Relaxed structures: Pm-3m MgAu(110) on Pmc21 AlGaN2(010) [wurtzite (10-10)]

6 cells of MgAu(110) on 6 of AlGaN2(010), with [1-10] along [100]; the film is strained by +4.3% and +2.4% in the plane and −2.7% along its normal. The learned potential PET-MAD placed the film on the substrate, for up to three pairs of terminations. DFT then relaxed up to 6 Å on each side of the interface, with the rest of the substrate held and the rest of the film rigid, and the same atoms of each slab alone.

The interface (48 Al, 30 Au, 48 Ga, 30 Mg and 96 N atoms), relaxed in r2SCAN+rVV10:
252
Lattice="9.4244 0 0 0 10.1755 0 0 0 44.8" pbc="T T F"
N 0 1.965 6.893
N 3.142 1.965 6.893
N 6.283 1.965 6.893
N 0 7.053 6.893
N 3.142 7.053 6.893
N 6.283 7.053 6.893
Ga 0 0.17 7.107
Ga 3.141 0.17 7.107
Ga 6.282 0.17 7.107
Ga 0 5.258 7.107
Ga 3.141 5.258 7.107
Ga 6.282 5.258 7.107
Al 1.572 2.531 7.655
Al 4.713 2.531 7.655
Al 7.855 2.531 7.655
Al 1.572 7.619 7.655
Al 4.713 7.619 7.655
Al 7.855 7.619 7.655
N 1.571 4.422 7.762
N 4.713 4.422 7.762
N 7.854 4.422 7.762
N 1.571 9.51 7.762
N 4.713 9.51 7.762
N 7.854 9.51 7.762
N 1.57 1.895 9.497
N 4.712 1.895 9.497
N 7.853 1.895 9.497
N 1.57 6.983 9.497
N 4.712 6.983 9.497
N 7.853 6.983 9.497
Al 1.571 0.012 9.581
Al 4.712 0.012 9.581
Al 7.854 0.012 9.581
Al 1.571 5.1 9.581
Al 4.712 5.1 9.581
Al 7.854 5.1 9.581
Ga 0 2.53 10.425
Ga 3.141 2.53 10.425
Ga 6.282 2.53 10.425
N 0 4.499 10.406
N 3.141 4.499 10.406
N 6.282 4.499 10.406
Ga 0 7.618 10.425
Ga 3.141 7.618 10.425
Ga 6.282 7.618 10.425
N 0 9.587 10.406
N 3.141 9.587 10.406
N 6.282 9.587 10.406
Ga 0 0.002 12.264
Ga 3.141 0.002 12.264
Ga 6.283 0.002 12.264
N 0 1.963 12.293
N 3.141 1.963 12.293
N 6.283 1.963 12.293
Ga 0 5.09 12.264
Ga 3.141 5.09 12.264
Ga 6.283 5.09 12.264
N 0 7.051 12.293
N 3.141 7.051 12.293
N 6.283 7.051 12.293
Al 1.571 2.544 13.165
Al 4.712 2.544 13.165
Al 7.854 2.544 13.165
N 1.571 4.433 13.203
N 4.712 4.433 13.203
N 7.854 4.433 13.203
Al 1.571 7.632 13.165
Al 4.712 7.632 13.165
Al 7.854 7.632 13.165
N 1.571 9.52 13.203
N 4.712 9.52 13.203
N 7.854 9.52 13.203
N 1.571 1.889 14.931
N 4.712 1.889 14.931
N 7.854 1.889 14.931
N 1.571 6.976 14.931
N 4.712 6.976 14.931
N 7.854 6.976 14.931
Al 1.571 0 14.968
Al 4.712 0 14.968
Al 7.854 0 14.968
Al 1.571 5.088 14.968
Al 4.712 5.088 14.968
Al 7.854 5.088 14.968
N 0 4.507 15.84
N 3.141 4.507 15.84
N 6.283 4.507 15.84
N 0 9.595 15.84
N 3.141 9.595 15.84
N 6.283 9.595 15.84
Ga 0 2.546 15.869
Ga 3.141 2.546 15.869
Ga 6.283 2.546 15.869
Ga 0 7.634 15.869
Ga 3.141 7.634 15.869
Ga 6.283 7.634 15.869
Ga 0 0.002 17.7
Ga 3.141 0.002 17.7
Ga 6.283 0.002 17.7
N 0 1.963 17.729
N 3.141 1.963 17.729
N 6.283 1.963 17.729
Ga 0 5.09 17.7
Ga 3.141 5.09 17.7
Ga 6.283 5.09 17.7
N 0 7.051 17.729
N 3.141 7.051 17.729
N 6.283 7.051 17.729
Al 1.571 2.544 18.601
Al 4.712 2.544 18.601
Al 7.854 2.544 18.601
N 1.571 4.433 18.638
N 4.712 4.433 18.638
N 7.854 4.433 18.638
Al 1.571 7.632 18.601
Al 4.712 7.632 18.601
Al 7.854 7.632 18.601
N 1.571 9.52 18.638
N 4.712 9.52 18.638
N 7.854 9.52 18.638
Al 1.571 0 20.403
Al 4.712 0 20.403
Al 7.854 0 20.403
N 1.571 1.889 20.366
N 4.712 1.889 20.366
N 7.854 1.889 20.366
Al 1.571 5.088 20.403
Al 4.712 5.088 20.403
Al 7.854 5.088 20.403
N 1.571 6.976 20.366
N 4.712 6.976 20.366
N 7.854 6.976 20.366
Ga 0 2.546 21.304
Ga 3.141 2.546 21.304
Ga 6.283 2.546 21.304
N 0 4.507 21.275
N 3.141 4.507 21.275
N 6.283 4.507 21.275
Ga 0 7.634 21.304
Ga 3.141 7.634 21.304
Ga 6.283 7.634 21.304
N 0 9.595 21.275
N 3.141 9.595 21.275
N 6.283 9.595 21.275
Ga 0 5.087 23.126
Ga 3.147 5.084 23.133
Ga 6.277 5.084 23.134
N 3.132 7.048 23.142
N 6.294 7.048 23.143
Ga 0 10.172 23.145
Ga 3.144 10.174 23.147
Ga 6.28 10.174 23.148
N 0 1.956 23.174
N 3.137 1.954 23.156
N 6.288 1.953 23.156
N 0 7.049 23.164
Al 1.575 2.54 24.035
Al 4.712 2.523 24.012
Al 7.849 2.541 24.035
N 1.571 4.428 24.044
N 7.853 4.429 24.044
Al 1.571 7.639 24.03
Al 7.855 7.639 24.031
Al 4.713 7.655 23.957
N 4.712 4.409 24.058
N 1.573 9.526 24.079
N 4.712 9.535 24.105
N 7.852 9.526 24.079
N 4.713 6.936 25.654
N 1.607 1.876 25.83
N 4.712 1.867 25.788
N 7.817 1.875 25.828
Al 1.545 5.069 25.821
Al 4.712 5.079 25.835
Al 7.88 5.068 25.822
N 1.573 6.961 25.801
N 7.855 6.961 25.804
Al 1.584 10.152 25.882
Al 7.84 10.152 25.882
Al 4.711 10.132 25.955
N 0.001 4.434 26.631
Ga 3.218 7.581 26.639
Ga 6.208 7.582 26.636
Ga -0.001 2.526 26.718
Ga 3.19 2.637 26.7
Ga 6.235 2.637 26.7
N 3.119 4.566 26.687
N 6.305 4.566 26.686
Ga 0.002 7.658 26.741
N 0 9.593 26.699
N 3.109 9.506 26.765
N 6.314 9.506 26.762
Mg 2.649 5.245 28.633
Mg 6.768 5.236 28.635
Mg 2.39 9.064 28.75
Mg 7.006 9.082 28.752
Au 9.415 0.506 28.865
Au 4.712 7.195 28.918
Au 4.705 3.231 29.003
Au 9.42 3.838 29.05
Au 0.043 6.959 29.127
Au 4.693 0.414 29.231
Mg 2.215 2.013 29.231
Mg 7.193 2.015 29.234
Au 2.41 7.069 30.985
Au 7.012 7.074 30.952
Mg 4.71 5.369 31.119
Mg 9.416 8.824 31.106
Au 2.302 0.21 31.219
Au 7.11 0.212 31.222
Mg 9.419 2.034 31.214
Au 2.376 3.866 31.157
Au 7.038 3.865 31.16
Mg 4.709 8.776 31.219
Mg 9.415 5.365 31.288
Mg 4.705 2.013 31.353
Au 4.706 0.311 33.438
Au 9.418 0.311 33.438
Mg 2.35 2.007 33.438
Mg 7.062 2.007 33.438
Au 4.706 3.703 33.438
Au 9.418 3.703 33.438
Mg 2.35 5.399 33.438
Mg 7.062 5.399 33.438
Au 4.706 7.095 33.438
Au 9.418 7.095 33.438
Mg 2.35 8.791 33.438
Mg 7.062 8.791 33.438
Au 2.344 0.31 35.666
Au 7.056 0.31 35.666
Mg 4.703 2.009 35.666
Mg 9.415 2.009 35.666
Au 2.344 3.702 35.666
Au 7.056 3.702 35.666
Mg 4.703 5.4 35.666
Mg 9.415 5.4 35.666
Au 2.344 7.093 35.666
Au 7.056 7.093 35.666
Mg 4.703 8.792 35.666
Mg 9.415 8.792 35.666
Au 4.698 0.311 37.792
Au 9.411 0.311 37.792
Au 4.698 3.703 37.792
Au 9.411 3.703 37.792
Au 4.698 7.095 37.792
Au 9.411 7.095 37.792
Mg 2.345 2.008 37.931
Mg 7.057 2.008 37.931
Mg 2.345 5.4 37.931
Mg 7.057 5.4 37.931
Mg 2.345 8.792 37.931
Mg 7.057 8.792 37.931

The strained slab of Pm-3m MgAu(110) alone (30 Au and 30 Mg atoms), relaxed in r2SCAN+rVV10:
60
Lattice="9.4244 0 0 0 10.1755 0 0 0 22.4" pbc="T T F"
Mg 2.332 1.984 6.707
Mg 7.044 1.984 6.707
Mg 2.332 5.375 6.707
Mg 7.044 5.375 6.707
Mg 2.332 8.767 6.707
Mg 7.044 8.767 6.707
Au 4.687 0.287 6.846
Au 9.4 0.287 6.846
Au 4.687 3.679 6.846
Au 9.4 3.679 6.846
Au 4.687 7.071 6.846
Au 9.4 7.071 6.846
Au 2.334 0.287 8.97
Au 7.046 0.287 8.97
Mg 4.69 1.984 8.973
Mg 9.402 1.984 8.973
Au 2.334 3.679 8.97
Au 7.046 3.679 8.97
Mg 4.69 5.375 8.973
Mg 9.402 5.375 8.973
Au 2.334 7.07 8.97
Au 7.046 7.07 8.97
Mg 4.69 8.767 8.973
Mg 9.402 8.767 8.973
Au 4.69 0.287 11.201
Au 9.402 0.287 11.201
Mg 2.334 1.983 11.201
Mg 7.046 1.983 11.201
Au 4.69 3.679 11.201
Au 9.402 3.679 11.201
Mg 2.334 5.375 11.201
Mg 7.046 5.375 11.201
Au 4.69 7.071 11.201
Au 9.402 7.071 11.201
Mg 2.334 8.767 11.201
Mg 7.046 8.767 11.201
Au 2.328 0.285 13.429
Au 7.04 0.285 13.429
Mg 4.687 1.984 13.428
Mg 9.399 1.984 13.428
Au 2.328 3.677 13.429
Au 7.04 3.677 13.429
Mg 4.687 5.376 13.428
Mg 9.399 5.376 13.428
Au 2.328 7.069 13.429
Au 7.04 7.069 13.429
Mg 4.687 8.768 13.428
Mg 9.399 8.768 13.428
Au 4.683 0.287 15.554
Au 9.395 0.287 15.554
Au 4.683 3.679 15.554
Au 9.395 3.679 15.554
Au 4.683 7.071 15.554
Au 9.395 7.071 15.554
Mg 2.329 1.984 15.693
Mg 7.041 1.984 15.693
Mg 2.329 5.376 15.693
Mg 7.041 5.376 15.693
Mg 2.329 8.768 15.693
Mg 7.041 8.768 15.693
